Relaxed structures: In0.6875Al0.125Ga0.1875As0.875Sb0.125/In0.9375Al0.0625As on In0.9375Al0.0625As(001)

Each layer is strained to the substrate's lattice, and an alloy is one quasirandom cell.

Bulk In0.6875Al0.125Ga0.1875As0.875Sb0.125, strained in its (001) plane (2 Al, 14 As, 3 Ga, 11 In and 2 Sb atoms), relaxed in r2SCAN+rVV10:
32
Lattice="8.5701 0 0 0 8.5701 0 0 0 11.8946" pbc="T T T"
In 4.269 0.011 0.632
In 0.053 0.11 0.726
In 4.328 4.257 0.713
Ga 8.521 4.175 0.79
As 2.056 4.256 2.116
As 2.172 0.011 2.238
As 6.506 4.166 2.252
Sb 6.429 0.096 2.375
In 2.122 2.179 3.742
In 2.097 6.379 3.712
Ga 6.454 2.266 3.821
In 6.463 6.292 3.801
As 4.38 2.187 5.146
As 4.27 6.409 5.228
As 8.478 2.261 5.262
As 0.005 6.315 5.35
In 4.348 0.045 6.689
In 8.514 0.023 6.718
In 4.323 4.262 6.724
Al 8.525 4.269 6.737
As 2.047 4.254 8.034
As 2.15 0.03 8.143
As 6.509 4.277 8.238
As 6.427 0.018 8.344
In 2.109 2.193 9.634
In 2.187 6.381 9.561
Al 6.364 6.401 9.591
Ga 6.453 2.179 9.665
As 4.366 2.167 11.01
As 4.373 6.392 11.035
As 8.485 2.253 11.123
Sb 8.481 6.326 11.163

A superlattice of the two layers (3 Al, 45 As, 5 Ga, 40 In and 3 Sb atoms), relaxed in r2SCAN:
96
Lattice="8.5701 0 0 0 8.5701 0 0 0 36.0192" pbc="T T T"
In 0.081 0.011 0.68
In 4.2 0.015 0.74
Ga 0.002 4.25 0.767
In 4.286 4.251 0.776
As 6.529 4.185 2.219
As 2.038 4.284 2.182
Sb 6.455 0.096 2.342
As 2.112 8.563 2.314
In 2.085 2.185 3.768
Ga 6.479 2.274 3.787
In 6.464 6.299 3.787
In 2.091 6.38 3.786
As 4.389 2.185 5.11
As 4.29 6.413 5.244
As 8.458 2.267 5.284
As 8.548 6.317 5.375
In 8.505 0.027 6.73
In 4.358 0.059 6.683
In 4.333 4.25 6.713
Al 8.516 4.272 6.748
As 2.05 4.253 8.022
As 2.154 0.035 8.136
As 6.508 4.274 8.24
As 6.423 0.024 8.352
In 2.179 6.381 9.549
In 2.105 2.196 9.628
Al 6.363 6.399 9.58
Ga 6.455 2.185 9.666
As 4.369 2.179 10.994
As 4.373 6.379 11.009
As 8.483 2.253 11.125
Sb 8.474 6.326 11.16
In 4.283 0.006 12.47
In 0.041 0.109 12.624
In 4.341 4.259 12.6
Ga 8.517 4.175 12.685
As 2.065 4.256 13.988
As 2.201 0.013 14.07
As 6.506 4.168 14.165
Sb 6.399 0.092 14.257
In 2.127 6.397 15.545
In 2.162 2.164 15.585
Ga 6.425 2.251 15.72
In 6.452 6.302 15.712
As 4.359 2.199 17.081
As 8.512 2.168 17.062
As 4.244 6.386 17.131
As 0.053 6.408 17.168
In 4.299 0.021 18.584
In 8.565 0.034 18.618
In 0.027 4.255 18.665
In 4.265 4.276 18.686
As 2.155 0.041 20.133
As 6.423 0.006 20.14
As 2.14 4.251 20.216
As 6.436 4.285 20.163
In 6.427 2.141 21.68
In 6.433 6.436 21.667
In 2.143 6.453 21.651
In 2.147 2.122 21.754
As 4.317 2.139 23.246
As 8.542 2.138 23.243
As 0.005 6.436 23.184
As 4.285 6.433 23.177
In 4.31 4.313 24.733
In 8.547 4.311 24.736
In 4.313 8.543 24.738
In 8.544 8.547 24.742
As 2.145 0 26.216
As 2.146 4.285 26.221
As 6.425 4.39 26.314
As 6.427 8.464 26.31
In 2.147 2.138 27.734
In 6.423 2.136 27.725
In 2.145 6.43 27.731
Al 6.424 6.433 27.724
As 4.392 6.445 29.146
As 8.462 6.433 29.131
As 8.566 2.133 29.236
As 4.289 2.122 29.255
In 4.32 4.315 30.694
In 8.533 4.313 30.694
In 8.549 8.536 30.722
In 4.305 8.536 30.768
As 2.142 4.321 32.159
As 6.425 4.288 32.257
As 2.119 8.531 32.258
As 6.45 8.558 32.303
In 2.121 2.187 33.683
In 6.443 2.157 33.792
In 2.12 6.375 33.786
In 6.444 6.403 33.811
As 4.244 2.145 35.227
As 0.036 2.255 35.3
As 4.274 6.409 35.292
As 0.004 6.295 35.362
